Relaxed structures: P63/mmc BN(0001) on P-3m1 Tm2O2S(0001)

9 cells of BN(0001) on 4 of Tm2O2S(0001), with [1-210] along [11-20]; the film is strained by −1.3% and −1.3% in the plane and −0.8% along its normal. The learned potential PET-MAD placed the film on the substrate, for up to three pairs of terminations. DFT then relaxed up to 6 Å on each side of the interface, with the rest of the substrate held and the rest of the film rigid, and the same atoms of each slab alone.

The strained slab of P63/mmc BN(0001) alone (54 B and 54 N atoms), relaxed in r2SCAN+rVV10:
108
Lattice="7.4109 0 0 -3.7054 6.418 0 0 0 30.24" pbc="T T F"
B 0.01 0.018 6.895
B 2.48 0.018 6.895
B 4.95 0.018 6.895
N 0.01 1.444 6.897
N 2.481 1.444 6.897
N 4.951 1.444 6.897
B -1.225 2.157 6.894
B 1.246 2.158 6.896
B 3.716 2.157 6.895
N -1.225 3.584 6.896
N 1.245 3.584 6.897
N 3.716 3.584 6.896
B -2.46 4.297 6.895
B 0.01 4.297 6.895
B 2.481 4.297 6.895
N -2.461 5.723 6.896
N 0.009 5.723 6.897
N 2.48 5.723 6.897
N 2.461 0.008 10.199
N 4.931 0.008 10.199
N 7.402 0.008 10.199
B -0.009 1.434 10.199
B 2.461 1.434 10.199
B 4.931 1.434 10.2
N 1.226 2.147 10.199
N 3.696 2.147 10.199
N 6.166 2.147 10.199
B -1.244 3.573 10.199
B 1.226 3.574 10.2
B 3.696 3.573 10.199
N -0.009 4.287 10.199
N 2.461 4.287 10.199
N 4.931 4.286 10.199
B -2.479 5.712 10.199
B -0.009 5.713 10.199
B 2.461 5.713 10.2
B -0.004 0.014 13.52
B 2.467 0.014 13.52
B 4.937 0.014 13.52
N -0.004 1.44 13.52
N 2.467 1.44 13.52
N 4.937 1.44 13.52
B -1.239 2.154 13.52
B 1.232 2.154 13.52
B 3.702 2.154 13.52
N -1.239 3.58 13.52
N 1.232 3.58 13.52
N 3.702 3.58 13.52
B -2.474 4.293 13.52
B -0.004 4.293 13.52
B 2.467 4.293 13.52
N -2.474 5.719 13.52
N -0.004 5.719 13.52
N 2.467 5.719 13.52
N -0.004 0.014 16.73
N 2.467 0.014 16.73
N 4.937 0.014 16.73
B -0.004 1.44 16.73
B 2.467 1.44 16.73
B 4.937 1.44 16.73
N -1.239 2.154 16.73
N 1.232 2.154 16.73
N 3.702 2.154 16.73
B -1.239 3.58 16.73
B 1.232 3.58 16.73
B 3.702 3.58 16.73
N -2.474 4.293 16.73
N -0.004 4.293 16.73
N 2.467 4.293 16.73
B -2.474 5.719 16.73
B -0.004 5.719 16.73
B 2.467 5.719 16.73
B 2.468 0 20.056
B 4.939 0 20.056
B 7.409 0 20.056
N -0.002 1.426 20.056
N 2.468 1.426 20.056
N 4.938 1.426 20.056
B 1.233 2.139 20.056
B 3.703 2.139 20.056
B 6.174 2.139 20.056
N -1.237 3.566 20.056
N 1.233 3.566 20.056
N 3.703 3.566 20.056
B -0.002 4.279 20.056
B 2.468 4.279 20.056
B 4.939 4.279 20.056
N -2.472 5.705 20.056
N -0.002 5.705 20.056
N 2.468 5.705 20.056
N 0.002 0.026 23.344
N 2.472 0.026 23.344
N 4.942 0.026 23.344
B 0.002 1.452 23.346
B 2.472 1.452 23.346
B 4.942 1.452 23.346
N -1.234 2.166 23.344
N 1.237 2.166 23.344
N 3.707 2.166 23.344
B -1.233 3.592 23.346
B 1.237 3.592 23.346
B 3.707 3.592 23.346
N -2.469 4.305 23.344
N 0.002 4.305 23.344
N 2.472 4.305 23.344
B -2.469 5.731 23.346
B 0.002 5.731 23.346
B 2.472 5.731 23.346
